Relaxed structures: amorphous SiO2/HfO2 with an oxide layer of 75% Mg and 25% Po

Each slab has the added oxide between SiO2 below and HfO2 above. Learned potentials melted, quenched and relaxed it. DFT then relaxed only its middle, for up to 12 steps.

A slab (Hf24Mg6O106Po2Si24), relaxed in r2SCAN:
162
Lattice="10.5 0 0 0 10.5 0 0 0 28" pbc="T T F"
O 7.487 4.775 5.002
O 4.785 4.361 5.111
O 6.222 2.207 5.274
O 9.976 4.324 5.435
O 2.153 3.563 5.471
O 9.567 6.902 5.467
Si 6.265 3.812 5.56
O 1.538 8.068 5.687
O 0.274 1.742 5.761
Si 8.825 5.439 5.765
O 6.051 10.086 5.834
O 8.296 1.01 5.928
O 9.984 9.557 5.856
Si 0.625 3.317 6.005
Si 3.409 4.463 5.994
O 2.889 5.972 6.016
O 4.306 8.141 6.091
Si 10.488 8.053 6.205
Si 9.77 0.587 6.348
Si 6.728 1.001 6.258
Si 2.859 7.511 6.456
Si 5.507 8.925 6.837
O 6.395 3.799 7.181
O 8.242 5.737 7.251
O 6.797 7.999 7.275
O 3.838 4.085 7.528
O 0.604 3.731 7.559
O 6.477 1.127 7.886
O 0.049 7.833 7.857
O 9.853 0.628 7.955
O 2.609 7.785 8.039
Si 7.15 6.618 8.068
Si 5.287 4.387 8.19
O 4.895 9.647 8.156
O 5.663 5.964 8.256
Si 1.266 8.192 8.876
Si 5.743 0.221 9.001
Si 1.24 3.244 9.033
O 2.722 2.589 9.143
Si -0.001 0.482 9.412
O 1.109 9.769 9.354
O 7.71 6.988 9.522
O 5.156 3.659 9.617
O 0.386 2.033 9.742
O 4.694 1.049 9.864
O 1.255 4.575 9.923
Si 4.067 2.516 10.046
O 6.867 10.03 9.95
O 1.191 7.209 10.146
O 9.447 0.101 10.618
O 7.461 1.915 10.733
O 9.52 5.623 10.704
Si 0.629 5.819 10.736
Si 7.833 0.369 10.951
Si 8.399 6.837 10.981
O 9.23 8.021 11.546
O 3.795 2.669 11.621
Po 8.2 3.495 11.957
O 7.294 6.258 12.018
O 1.144 5.726 12.278
O 7.739 10.193 12.45
Mg 9.832 9.466 12.546
O 3.014 0.369 12.618
O 6.423 4.016 12.735
O 4.636 6.03 12.81
Si 4.016 1.631 12.858
O 5.52 1.02 13.05
O 8.535 1.951 13.125
Si 6.17 5.639 13.052
O 9.328 4.335 13.591
Mg 3.008 5.303 13.572
O 0.899 9.568 13.611
Si 6.579 10.403 13.64
Si 0.304 5.094 13.706
O 5.971 8.96 13.917
Si 2.438 9.947 13.877
O 3.738 2.614 14.143
O 1.48 4.006 14.053
O 3.188 8.539 14.273
O 6.432 6.107 14.638
O 0.378 6.345 14.742
O 7.223 0.59 14.976
O 2.776 0.448 15.115
O 0.032 1.786 15.134
Hf 8.6 2.419 15.093
Hf 4.953 7.647 15.065
Hf 1.878 2.36 15.31
O 6.907 3.491 15.268
O 3.459 6.208 15.28
Mg 5.267 2.558 15.358
Mg 1.691 7.662 15.354
Hf 6.824 5.046 16.629
O 5.096 9.104 16.587
O 8.791 3.923 16.707
O 1.278 9.13 16.721
O 5.19 1.292 16.838
O 2.044 3.805 16.768
O 4.929 3.982 16.812
O 8.588 1.418 16.885
O 8.7 9.472 16.996
Mg 3.443 0.193 17.102
O 1.706 1.276 17.096
O 1.696 6.573 17.091
O 5.364 6.591 17.055
Hf 6.96 0.099 17.163
Po 10.143 5.679 17.244
Hf 10.394 0.145 17.269
Hf 3.434 5.466 17.269
O 8.162 6.462 17.311
Hf 4.97 8.189 18.446
Hf 1.769 2.722 18.534
Hf 5.142 2.688 18.476
Hf 8.632 2.801 18.473
Hf 1.608 8.119 18.475
Mg 8.628 8.171 18.513
O 6.881 4.203 18.649
O 6.923 1.561 18.691
O 10.359 1.75 18.66
O 3.427 6.92 18.738
O 10.313 7.101 18.7
O 3.469 1.689 18.799
O 10.361 4.296 18.846
O 6.752 9.264 18.78
O 3.399 9.458 18.756
O 3.386 4.232 18.94
O 0.099 9.622 18.957
O 1.646 3.121 20.563
O 5.148 3.118 20.561
O 8.643 3.12 20.56
O 1.65 8.371 20.567
O 5.143 8.369 20.561
O 8.645 8.369 20.564
O 1.645 0.399 20.759
O 5.144 0.398 20.76
O 8.645 0.396 20.757
O 1.646 5.649 20.757
O 5.146 5.647 20.755
O 8.646 5.648 20.758
Hf 3.395 4.535 21.044
Hf 6.895 4.535 21.044
Hf 10.395 4.536 21.045
Hf 3.394 9.784 21.049
Hf 6.893 9.785 21.046
Hf 10.395 9.786 21.048
Hf 1.645 1.872 22.148
Hf 5.145 1.872 22.148
Hf 8.644 1.872 22.145
Hf 1.647 7.12 22.15
Hf 5.146 7.121 22.146
Hf 8.646 7.121 22.149
O 3.396 3.167 22.519
O 6.895 3.169 22.522
O 10.392 3.168 22.519
O 3.398 8.416 22.525
O 6.893 8.418 22.52
O 10.394 8.417 22.523
O 3.393 0.725 22.574
O 6.895 0.726 22.57
O 10.394 0.727 22.572
O 3.397 5.974 22.57
O 6.896 5.976 22.57
O 10.396 5.975 22.572

A slab (Hf24Mg6O106Po2Si24), relaxed in r2SCAN:
162
Lattice="10.5 0 0 0 10.5 0 0 0 28" pbc="T T F"
O 8.751 1.072 5.064
O 0.899 1.515 5.181
O 9.747 3.645 5.271
O 7.981 8.925 5.341
O 6.188 0.344 5.542
O 9.071 6.394 5.548
O 3.649 1.097 5.596
Si 9.928 2.061 5.652
Si 7.746 10.481 5.781
O 7.373 4.471 5.92
Si 8.949 4.845 6.053
Si 2.13 1.106 6.179
Si 8.864 7.868 6.223
O 10.311 8.581 6.302
Si 5.07 1.144 6.394
O 5.533 2.681 6.56
O 1.906 10.106 6.756
Si 6.373 3.944 7.071
O 9.815 1.931 7.281
O 2.064 2.247 7.313
O 8.029 0.079 7.387
O 5.334 5.141 7.412
Si 0.784 9.171 7.439
O 9.45 4.824 7.61
O 8.181 7.773 7.708
O 4.922 0.519 7.894
O 1.421 7.861 8.125
Si 9.256 0.728 8.219
O 7.304 3.575 8.364
O 10.433 10.126 8.451
O 3.167 4.187 8.561
Si 4.35 5.271 8.68
Si 2.384 2.801 8.776
O 3.718 6.763 8.76
Si 8.542 4.455 8.91
Si 2.695 7.98 9.165
Si 4.263 0.327 9.336
Si 8.22 7.393 9.28
O 3.539 9.37 9.255
O 7.825 5.835 9.442
O 3.268 1.608 9.535
O 8.89 1.065 9.724
O 1.151 3.092 9.782
O 9.688 7.554 9.938
O 9.216 3.827 10.185
O 4.915 4.974 10.183
O 7.061 8.145 10.163
O 5.429 0.343 10.481
O 1.805 8.074 10.513
Si 0.261 8.143 11.027
Si 9.372 0.534 11.194
O 10.223 9.654 11.301
Si 0.827 3.021 11.382
Si 4.4 5.416 11.686
Si 6.592 7.721 11.678
O 10.342 1.72 11.759
O 2.826 5.814 11.832
Si 6.287 0.205 11.865
O 7.909 0.339 11.866
O 5.262 6.818 11.906
Po 8.61 4.933 12.084
O 2.156 2.715 12.227
O 0.093 4.25 12.277
O 0.394 7.117 12.283
O 7.819 6.983 12.435
O 6.037 9.117 12.389
O 4.831 4.314 12.781
Si 1.898 6.702 12.939
O 5.72 1.155 12.995
Mg 4.061 2.416 13.045
O 2.701 7.99 13.357
Mg 1.213 1.518 13.621
Mg 4.383 8.707 13.735
O 2.941 0.701 13.788
O 8.677 4.783 14.069
O 10.337 0.338 14.161
O 1.533 5.729 14.186
Mg 0.053 4.457 14.518
Po 6.16 5.588 14.809
Mg 6.438 0.713 14.97
O 1.342 3.06 15.034
O 5.091 7.306 14.985
O 8.189 1.794 15.106
Si 9.217 0.494 15.233
Si 3.656 0.707 15.206
O 4.614 2.06 15.162
Mg 2.768 4.798 15.344
O 4.717 9.968 15.287
O 8.156 9.767 15.489
O 4.67 4.695 15.708
O 2.717 0.989 16.549
O 7.037 6.327 16.529
O 9.955 1.122 16.697
O 9.904 3.781 16.736
O 6.678 3.797 16.762
O 2.75 6.342 16.785
O 10.023 6.573 16.805
O 2.846 8.928 16.861
O 10.176 9.058 16.872
O 6.441 1.247 16.962
Hf 1.158 2.651 17.026
O 2.978 3.582 17.049
Hf 4.596 7.961 16.981
Hf 8.355 8.088 16.982
Hf 8.247 2.587 17.119
Hf 4.912 2.805 17.097
O 6.431 8.762 17.118
Hf 1.214 7.804 17.278
Hf 6.621 5.309 18.341
Hf 9.939 5.252 18.332
Hf 3.005 5.166 18.411
Hf 6.438 10.373 18.405
Hf 10.054 10.44 18.419
Hf 2.924 10.465 18.37
O 1.157 4.141 18.513
O 8.251 4.131 18.649
O 4.876 4.221 18.601
O 4.767 6.711 18.606
O 4.625 9.418 18.573
O 8.301 9.401 18.563
O 1.211 1.392 18.728
O 4.579 1.479 18.731
O 8.331 1.426 18.793
O 8.216 6.733 18.768
O 1.256 9.309 18.773
O 1.23 6.626 18.878
O 2.979 0.311 20.463
O 6.483 0.309 20.464
O 9.978 0.316 20.465
O 2.978 5.559 20.468
O 6.479 5.56 20.466
O 9.986 5.566 20.47
O 2.981 2.837 20.66
O 6.482 2.836 20.659
O 9.981 2.844 20.657
O 2.981 8.085 20.662
O 6.482 8.086 20.66
O 9.982 8.092 20.659
Hf 1.229 1.725 20.946
Hf 4.73 1.723 20.947
Hf 8.233 1.724 20.949
Hf 8.233 6.975 20.95
Hf 1.231 6.973 20.954
Hf 4.731 6.972 20.951
Hf 6.482 4.308 22.049
Hf 2.982 9.559 22.048
Hf 6.483 9.559 22.049
Hf 9.982 9.562 22.049
Hf 2.98 4.308 22.051
Hf 9.982 4.309 22.051
O 1.229 0.354 22.418
O 4.731 0.352 22.42
O 8.229 0.352 22.424
O 1.231 5.603 22.43
O 4.729 5.601 22.423
O 8.228 5.602 22.421
O 1.229 3.16 22.475
O 4.731 3.16 22.474
O 8.233 3.16 22.477
O 1.231 8.413 22.478
O 4.732 8.411 22.474
O 8.233 8.411 22.477

A slab (Hf24Mg6O106Po2Si24), relaxed in r2SCAN:
162
Lattice="10.5 0 0 0 10.5 0 0 0 29" pbc="T T F"
O 8.5 3.417 5.162
O 6.526 1.433 5.681
Si 7.221 2.867 6.082
O 3.839 0.305 6.25
O 5.876 3.805 6.295
Si 5.399 0.698 6.647
Si 9.366 3.855 6.552
O 9.153 5.465 6.704
O 0.466 3.497 6.772
O 6.089 9.77 6.915
O 1.533 9.385 7.102
Si 2.679 0.043 7.398
O 8.234 2.994 7.434
O 3.312 3.668 7.395
O 7.688 7.738 7.492
O 1.906 1.447 7.63
Si 4.943 3.433 7.606
Si 1.785 3.06 7.697
O 5.182 1.82 7.837
Si 8.811 6.591 7.825
O 10.291 7.312 8.017
Si 6.584 8.789 8.082
Si 1.046 8.331 8.28
O 2.461 7.602 8.724
O 5.242 8.067 8.705
O 3.459 9.999 8.744
O 5.672 4.279 8.785
O 8.081 5.749 9.023
O 7.314 9.8 9.131
O 1.367 3.552 9.193
Si 3.756 8.474 9.276
O 0.505 9.265 9.495
Si 6.919 4.829 9.756
O 7.482 3.523 10.539
Si 7.56 9.791 10.7
Si 1.698 3.65 10.783
O 7.86 0.834 10.912
O 6.427 5.963 10.862
O 3.806 8.651 10.883
O 8.801 8.786 10.992
Si 10.375 9.148 10.959
O 3.289 3.829 11.093
O 1.336 2.214 11.441
O 6.329 9.15 11.532
Si 7.747 2.307 11.61
O 0.856 4.805 11.563
O 10.449 0.074 11.658
O 0.7 8.097 11.842
O 9.308 2.509 12.101
Si 4.874 8.717 12.105
Si 0.09 1.554 12.185
Si 5.965 5.943 12.412
Si 3.916 3.866 12.606
O 5.438 4.421 12.571
O 4.805 7.144 12.629
O 6.712 2.103 12.767
Si 0.433 5.104 13.13
O 3.866 2.479 13.441
O 4.628 9.673 13.376
Mg 5.259 1.123 13.461
O 9.43 5.399 13.452
Si 0.826 8.002 13.46
O 3.217 4.931 13.563
O 6.812 6.14 13.749
O 1.27 6.444 13.698
O 0.372 1.259 13.787
O 0.996 3.804 13.989
O 9.86 8.24 14.133
O 2.015 8.829 14.115
Mg 3.238 6.764 14.157
Mg 8.497 6.693 14.565
Si 0.539 2.518 14.847
Mg 3.074 3.51 15.036
Mg 6.258 4.61 14.985
Po 8.964 9.971 15.042
O 5.919 0.62 15.229
Mg 2.001 10.479 15.208
O 9.576 2.751 15.499
O 7.744 8.49 15.553
O 1.835 2.048 15.668
O 6.97 3.006 15.685
Po 5.25 8.996 15.81
O 4.432 4.612 15.909
O 4.038 7.283 15.896
O 8.024 5.302 16.08
O 0.183 10.139 16.198
Si 6.677 1.598 16.272
Si 9.141 4.102 16.333
O 3.678 10.272 16.323
O 0.104 4.803 16.499
O 8.02 0.64 16.629
Hf 4.124 5.739 17.479
O 5.959 6.846 17.731
O 6.054 1.551 17.81
O 8.684 3.668 17.869
O 2.196 6.638 17.851
O 5.649 9.456 17.988
O 2.52 4.159 18.098
O 5.675 4.383 18.241
O 2.186 9.204 18.18
O 9.114 9.15 18.244
Hf 0.769 5.364 18.29
Hf 7.41 5.504 18.29
O 9.341 6.26 18.339
Hf 0.413 10.261 18.27
Hf 3.713 0.051 18.387
Hf 7.627 0.175 18.646
O 1.877 1.196 18.596
O 9.556 1.135 18.873
O 4.129 1.634 19.554
Hf 2.455 2.898 19.611
Hf 5.709 2.926 19.591
O 4.09 6.811 19.551
Hf 2.325 7.822 19.639
Hf 5.732 7.977 19.556
Hf 9.063 2.863 19.701
Hf 9.308 7.768 19.703
O 7.416 6.857 19.848
O 0.469 3.822 19.882
O 0.643 6.712 19.941
O 7.378 1.67 19.964
O 7.517 4.206 20.088
O 0.45 9.287 20.103
O 3.99 9.354 20.06
O 7.357 9.371 20.138
O 4.031 4.021 20.239
O 2.232 2.917 21.777
O 5.729 2.921 21.78
O 9.235 2.925 21.776
O 2.234 8.169 21.769
O 5.733 8.172 21.773
O 9.233 8.174 21.777
O 2.235 0.196 21.971
O 5.735 0.2 21.966
O 9.235 0.201 21.963
O 2.233 5.443 21.965
O 5.735 5.447 21.968
O 9.232 5.452 21.974
Hf 0.48 4.332 22.259
Hf 3.983 4.328 22.259
Hf 7.484 4.335 22.261
Hf 0.484 9.583 22.255
Hf 3.985 9.582 22.255
Hf 7.485 9.584 22.256
Hf 2.234 1.666 23.362
Hf 5.735 1.666 23.361
Hf 9.235 1.668 23.358
Hf 2.235 6.916 23.352
Hf 5.735 6.919 23.356
Hf 9.234 6.921 23.362
O 0.48 2.96 23.734
O 3.979 2.961 23.738
O 7.486 2.96 23.731
O 0.486 8.211 23.728
O 3.983 8.211 23.727
O 7.483 8.213 23.729
O 0.483 0.518 23.784
O 3.987 0.519 23.783
O 7.485 0.518 23.784
O 0.486 5.77 23.785
O 3.984 5.77 23.779
O 7.482 5.771 23.79

A slab (Hf24Mg6O106Po2Si24), relaxed in r2SCAN:
162
Lattice="10.5 0 0 0 10.5 0 0 0 28" pbc="T T F"
O 1.021 2.878 5.212
O 8.848 3.365 5.192
O 9.662 0.844 5.343
O 8.934 8.699 5.34
O 3.728 3.622 5.378
O 1.872 5.429 5.399
O 8.555 5.945 5.422
O 5.6 1.878 5.68
Si 10.038 2.383 5.732
O 6.349 4.383 5.674
Si 2.183 3.877 5.808
Si 7.954 4.515 5.938
O 3.03 7.819 6.026
Si 5.149 3.364 6.126
Si 9.135 7.288 6.141
Si 8.817 10.15 6.074
O 4.617 9.996 6.195
O 7.244 10.468 6.191
O 0.26 7.228 6.319
Si 1.817 6.752 6.354
Si 5.798 0.552 6.571
Si 4.233 8.568 6.861
O 5.679 7.827 7.056
O 10.024 2.492 7.36
O 2.139 3.711 7.429
O 8.223 7.359 7.5
O 8.171 4.303 7.554
O 9.385 9.998 7.576
O 4.959 3.397 7.754
O 2.187 6.271 7.866
O 5.723 0.973 8.153
Si 6.803 7.678 8.225
Si 9.48 3.697 8.302
O 0.044 4.913 8.405
O 3.749 8.803 8.375
O 1.15 9.013 8.373
Si 1.66 4.864 8.461
Si 5.01 2.223 8.856
Si 10.202 9.527 8.857
O 6.383 6.336 9.085
Si 2.451 8.736 9.323
O 3.485 2.013 9.366
O 6.997 8.841 9.358
O 10.288 0.427 9.766
O 9.364 2.994 9.761
O 2.369 4.482 9.836
O 9.479 8.488 9.868
O 5.923 2.602 10.131
O 2.47 7.418 10.264
Si 2.707 2.996 10.406
O 2.38 9.89 10.456
Si 10.244 1.829 10.563
Si 6.247 6.328 10.699
Si 8.04 8.621 10.653
O 1.277 2.374 10.77
O 4.912 7.086 11.134
O 7.557 7.134 11.277
O 6.174 4.841 11.356
Si 5.463 3.377 11.466
O 3.829 3.293 11.568
Si 3.365 7.107 11.599
O 8.006 9.607 11.905
O 9.594 1.831 12.049
Si 2.16 9.582 12.028
O 2.807 5.905 12.392
O 3.382 8.563 12.522
O 0.841 8.821 12.548
O 2.326 0.581 12.589
O 6.092 2.655 12.787
Po 8.793 3.928 12.965
Mg 8.91 0.632 13.475
O 10.404 4.825 13.619
Mg 7.524 8.563 13.559
O 9.288 7.847 13.998
O 4.699 4.362 14.084
Mg 2.772 5.089 14.051
Si 0.208 8.66 14.099
O 4.047 1.723 14.174
Si 5.218 2.808 14.193
O 5.933 7.592 14.166
Po 2.045 1.286 14.416
O 7.529 4.907 14.408
O 8.768 2.61 14.482
Mg 4.131 8.519 14.473
O 0.045 10.275 14.454
O 7.613 10.244 14.695
Mg 10.062 6.237 14.917
Hf 5.683 5.859 15.028
O 3.654 6.676 15.069
O 1.059 7.624 15.05
O 2.837 10.114 15.244
O 2.274 3.634 15.298
O 6.139 2.692 15.511
Hf 7.83 3.55 16.183
O 9.383 5.195 16.612
Hf 7.937 10.154 16.578
O 6.799 5.471 16.706
O 4.228 8.682 16.785
O 9.371 8.711 16.799
O 8.723 1.713 16.888
O 4.277 5.146 16.872
O 6.87 8.451 16.866
Hf 3.007 6.947 16.969
O 3.6 1.699 17.12
Hf 2.771 3.653 17.166
Hf 2.847 10.211 17.296
Mg 8.069 6.962 17.384
O 1.716 5.523 17.567
O 0.976 0.294 17.775
O 1.851 8.417 17.823
O 6.399 0.186 17.932
O 1.007 3.143 17.992
O 6.525 3.304 18.071
Hf 10.42 5.025 18.323
Hf 10.091 1.716 18.355
Hf 5.255 1.768 18.396
Hf 5.599 5.184 18.44
Hf 5.569 8.612 18.368
Hf 10.488 8.859 18.363
O 4.097 6.938 18.769
O 6.643 6.891 18.847
O 9.609 6.928 18.796
O 4.059 3.53 18.924
O 9.182 3.508 18.909
O 4.057 10.352 18.92
O 9.19 10.405 18.898
O 5.226 1.696 20.534
O 10.473 1.693 20.515
O 5.224 5.195 20.533
O 10.474 5.188 20.518
O 5.227 8.69 20.532
O 10.474 8.694 20.516
O 2.698 1.692 20.721
O 7.945 1.689 20.718
O 2.7 5.189 20.724
O 7.945 5.191 20.712
O 2.701 8.694 20.723
O 7.946 8.689 20.709
Hf 3.816 3.44 21.019
Hf 9.063 3.441 20.996
Hf 3.817 6.942 21.017
Hf 9.064 6.94 20.996
Hf 3.815 10.443 21.016
Hf 9.062 10.44 20.995
Hf 1.222 1.69 22.104
Hf 6.481 1.688 22.116
Hf 1.226 5.188 22.106
Hf 6.481 5.19 22.113
Hf 1.225 8.691 22.104
Hf 6.483 8.688 22.111
O 2.373 3.438 22.54
O 5.187 3.444 22.493
O 7.63 3.441 22.529
O 10.431 3.44 22.471
O 2.372 6.94 22.533
O 5.186 6.942 22.492
O 7.63 6.94 22.527
O 10.432 6.941 22.471
O 2.371 10.441 22.537
O 5.185 10.443 22.488
O 7.629 10.434 22.529
O 10.43 10.446 22.47

A slab (Hf24Mg6O106Po2Si24), relaxed in r2SCAN:
162
Lattice="10.5 0 0 0 10.5 0 0 0 29" pbc="T T F"
O 0.058 4.29 5.426
O 0.013 8.662 5.418
O 9.067 2.102 5.535
O 8.322 10.027 5.497
O 1.52 6.485 5.669
O 8.272 7.332 5.692
O 6.614 1.457 5.816
O 2.605 4.09 5.791
O 2.578 8.879 5.758
O 8.034 4.657 5.888
Si 9.26 3.594 6.095
Si 1.286 8.006 6.146
Si 9.034 8.709 6.068
Si 8.101 0.973 6.171
Si 1.323 4.971 6.166
O 4.821 10.1 6.181
O 4.25 2.17 6.275
O 4.728 7.453 6.312
O 4.949 4.838 6.614
Si 3.943 8.838 6.608
Si 5.319 1.043 6.671
Si 3.852 3.66 6.704
Si 8.076 6.075 6.695
Si 5.199 6.271 7.318
O 6.773 6.34 7.579
O 9.481 3.463 7.712
O 9.126 8.83 7.692
O 8.233 0.871 7.794
O 1.112 4.947 7.794
O 9.29 6.03 7.777
O 1.049 8.034 7.759
O 3.565 8.89 8.187
O 5.707 0.946 8.262
O 3.523 3.583 8.264
Si 10.117 4.784 8.416
Si 10.39 8.672 8.695
O 4.507 6.543 8.766
Si 7.152 0.854 9.013
O 1.491 1.993 9.041
O 0.35 10.173 9.173
Si 3.833 7.866 9.411
Si 2.627 3.126 9.524
Mg 8.525 6.76 9.663
O 7.161 9.9 9.76
O 10.038 7.791 9.932
Si 0.642 0.997 10.003
O 9.718 4.953 9.976
O 2.494 7.297 10.114
O 7.283 1.953 10.16
O 2.119 4.523 10.207
O 9.831 1.855 10.381
O 4.87 8.592 10.386
O 3.479 2.39 10.709
O 7.175 7.399 10.735
Si 6.46 8.8 10.759
Si 2.346 5.935 11.006
Si 8.494 2.061 11.245
O 1.508 0.776 11.38
O 8.206 3.553 11.825
O 3.74 5.902 11.834
Si 2.957 1.357 11.855
O 4.008 0.154 11.96
O 1.081 6.085 11.992
Po 9.862 4.987 12.195
O 6.322 9.47 12.265
O 8.589 0.992 12.453
O 0.459 3.434 12.804
Si 4.887 9.731 12.943
Mg 6.537 3.807 13.107
Si 4.224 6.593 13.228
O 2.883 2.05 13.343
O 4.133 8.287 13.281
O 5.779 6.092 13.357
O 6.476 1.871 13.643
Si 7.878 1.096 13.938
O 8.131 4.726 14.138
O 3.173 6.29 14.399
Po 1.097 2.272 14.515
O 4.812 10.34 14.452
O 8.784 2.224 14.78
O 5.261 4.006 14.779
O 8.021 10.269 14.789
Mg 4.905 1.955 14.87
Si 8.815 3.763 15.298
Hf 6.474 5.687 15.255
O 10.425 3.913 15.525
Mg 3.564 4.815 15.54
Hf 3.822 8.875 15.561
O 2.232 10.291 15.563
O 2.386 3.215 15.744
O 7.692 7.185 15.79
O 5.15 7.303 15.751
Mg 8.74 8.836 15.825
O 7.865 4.256 16.518
O 5.415 1.958 16.743
O 5.095 9.473 17.037
O 10.482 8.565 17.101
O 0.565 1.676 17.183
O 5.623 5.313 17.248
O 2.704 5.435 17.273
Mg 6.455 0.403 17.416
Hf 6.373 7.718 17.358
O 2.701 8.48 17.364
Hf 1.338 10.27 17.357
Hf 1.173 3.806 17.499
O 0.092 5.574 17.538
O 7.74 9.326 17.564
Hf 6.381 3.337 17.747
O 7.811 1.784 17.766
Hf 1.39 7.009 17.974
O 7.986 6.949 18.418
O 9.974 3.523 18.632
O 2.577 0.211 18.832
Hf 9.454 1.641 18.767
O 4.92 7.389 18.78
Hf 4.099 5.431 18.883
Hf 9.131 8.64 18.919
Hf 4.225 9.41 19.019
O 10.323 10.289 18.98
Hf 9.091 5.37 19.076
O 5.023 3.659 19.197
O 5.77 0.096 19.321
O 2.119 3.838 19.276
O 7.521 4.055 19.506
O 10.483 7.259 19.492
O 2.438 6.576 19.667
O 8.277 1.279 20.416
O 0.299 1.807 20.596
O 10.436 5.051 20.733
O 3.149 9.296 20.711
O 8.244 6.162 20.799
O 4.827 5.376 20.915
O 8.416 8.993 20.855
O 5.732 8.751 20.996
Hf 1.621 0.2 21.196
Hf 1.335 3.545 21.161
Hf 6.319 3.858 21.182
Hf 6.761 0.096 21.264
O 5.624 1.936 21.336
Hf 1.227 6.807 21.418
O 0.769 8.776 21.532
O 2.648 2.096 21.688
Hf 6.899 7.28 21.944
Hf 9.319 1.781 22.106
O 7.952 3.276 22.228
O 2.263 5.002 22.167
Hf 9.107 5.089 22.324
Hf 4.107 8.916 22.399
O 6.829 5.352 22.63
O 2.81 7.33 22.625
Hf 9.492 9.06 22.565
O 0.14 0.332 22.717
O 10.415 3.469 22.749
Hf 4.117 5.589 22.73
O 8.141 0.238 22.772
Hf 4.234 1.687 22.769
O 10.191 6.749 22.809
O 2.912 10.478 22.929
O 5.425 10.497 22.89
O 4.564 3.637 23.244
O 5.196 7.302 23.163
O 7.958 8.038 23.336

A slab (Hf24Mg6O106Po2Si24), relaxed in r2SCAN:
162
Lattice="10.5 0 0 0 10.5 0 0 0 28" pbc="T T F"
O 4.976 3.59 5.143
O 7.311 4.863 5.194
O 5.118 6.359 5.203
O 5.819 0.955 5.344
O 6.064 8.851 5.255
O 8.697 2.614 5.449
O 8.28 0.032 5.475
O 0.345 1.408 5.521
O 3.318 1.573 5.621
Si 5.746 4.946 5.659
Si 4.845 2.131 5.894
Si 5.002 7.804 5.932
O 3.46 8.271 5.858
Si 6.719 10.214 5.879
Si 9.296 1.217 6.025
Si 8.514 4.124 6.006
O 9.864 5.05 5.952
Si 1.825 1.175 6.199
O 1.703 10.051 6.204
O 1.164 7.209 6.41
Si 2.095 8.552 6.684
Si 0.31 5.913 6.984
O 5.679 4.941 7.292
O 5.481 2.404 7.405
O 1.847 2.175 7.487
O 7.958 3.794 7.503
O 5.318 7.782 7.532
O 6.62 9.999 7.517
O 9.252 0.925 7.654
O 1.253 4.799 7.716
Si 6.4 3.652 7.976
O 9.771 6.56 8.009
O 2.117 8.838 8.283
Si 1.799 3.466 8.465
Si 5.643 9.071 8.466
O 8.858 8.914 8.683
O 4.357 10.012 8.784
Si 8.947 0.048 8.977
O 3.236 3.774 9.143
Si 9.543 7.497 9.306
Si 2.832 9.886 9.312
O 6.524 3.646 9.534
O 2.232 0.847 9.647
O 0.732 2.922 9.626
O 7.666 0.612 9.838
O 10.242 0.333 9.9
O 6.167 8.529 9.878
O 0.468 7.504 10.163
Si 0.864 1.442 10.314
O 8.551 6.767 10.358
O 2.744 5.917 10.457
Si 3.332 4.371 10.674
O 2.682 9.251 10.757
Si 6.284 3.81 11.094
Si 1.418 6.542 11.116
O 4.857 4.543 11.245
Si 7.243 0.926 11.39
Si 6.008 8.608 11.486
O 6.349 2.27 11.63
O 2.55 3.479 11.693
O 7.395 4.796 11.739
Si 7.969 6.314 11.808
O 6.422 10.117 11.935
O 0.65 1.432 11.959
O 0.577 5.565 12.022
O 6.838 7.417 12.143
O 4.554 8.223 12.074
Si 3.049 8.778 12.215
O 8.567 1.185 12.25
O 1.953 7.563 12.383
Si 9.981 0.624 12.836
O 9.975 9.526 12.895
Mg 1.281 3.986 12.993
Mg 0.028 7.714 13.048
O 8.927 6.493 13.091
O 2.987 9.701 13.504
O 9.988 1.028 14.41
O 2.773 4.017 14.475
Po 4.03 5.892 14.474
O 0.067 4.222 14.567
O 5.334 4.446 14.856
O 8.034 4.273 15.01
Hf 9.346 5.85 15.016
O 10.391 7.681 14.983
O 5.196 0.813 15.086
Mg 4.256 2.628 15.136
Mg 9.258 2.692 15.149
O 5.04 7.77 15.082
Mg 9.569 9.544 15.109
Hf 4.191 9.647 15.13
O 2.932 6.074 16.183
Po 1.537 4.157 16.355
O 7.97 6.387 16.449
O 2.725 2.232 16.532
Hf 6.743 4.286 16.52
O 7.816 9.533 16.483
O 2.709 9.836 16.452
O 7.866 2.276 16.568
O 0.029 2.443 16.809
O 0.03 5.859 16.795
O 0.05 9.672 16.848
O 5.367 2.701 16.867
O 5.515 5.952 17.047
Mg 0.996 7.758 16.963
O 5.269 9.503 16.988
Hf 6.481 0.813 17.064
Hf 6.488 7.777 17.105
Hf 1.286 0.782 17.23
O 2.698 4.32 18.194
O 7.906 4.323 18.186
O 2.671 7.742 18.202
Hf 9.098 2.564 18.347
Hf 3.917 6.003 18.317
Hf 9.068 9.51 18.322
Hf 3.935 2.595 18.373
Hf 9.18 6.006 18.362
Hf 3.73 9.437 18.385
O 7.896 0.721 18.541
O 7.852 7.818 18.555
O 2.632 0.723 18.674
O 5.197 0.864 18.722
O 10.364 7.766 18.743
O 10.427 0.812 18.812
O 5.157 7.785 18.802
O 5.068 4.25 18.911
O 10.298 4.248 18.874
O 3.977 2.527 20.467
O 9.228 2.523 20.467
O 3.98 6.02 20.462
O 9.227 6.025 20.462
O 3.977 9.536 20.46
O 9.226 9.535 20.458
O 1.253 2.525 20.666
O 6.503 2.522 20.656
O 1.25 6.022 20.659
O 6.501 6.018 20.663
O 1.25 9.526 20.656
O 6.5 9.521 20.66
Hf 5.384 0.772 20.948
Hf 0.137 7.775 20.946
Hf 5.39 7.77 20.95
Hf 0.134 0.775 20.951
Hf 0.136 4.271 20.954
Hf 5.385 4.268 20.953
Hf 7.968 2.519 22.049
Hf 2.722 6.022 22.045
Hf 7.972 6.019 22.048
Hf 2.721 9.527 22.043
Hf 7.973 9.523 22.045
Hf 2.721 2.523 22.053
O 4.01 0.775 22.422
O 9.259 0.771 22.423
O 4.012 4.274 22.426
O 9.26 4.274 22.422
O 4.014 7.775 22.415
O 9.264 7.776 22.415
O 1.568 0.772 22.477
O 6.817 0.772 22.474
O 1.572 4.276 22.48
O 6.82 4.267 22.478
O 1.575 7.774 22.468
O 6.825 7.77 22.474
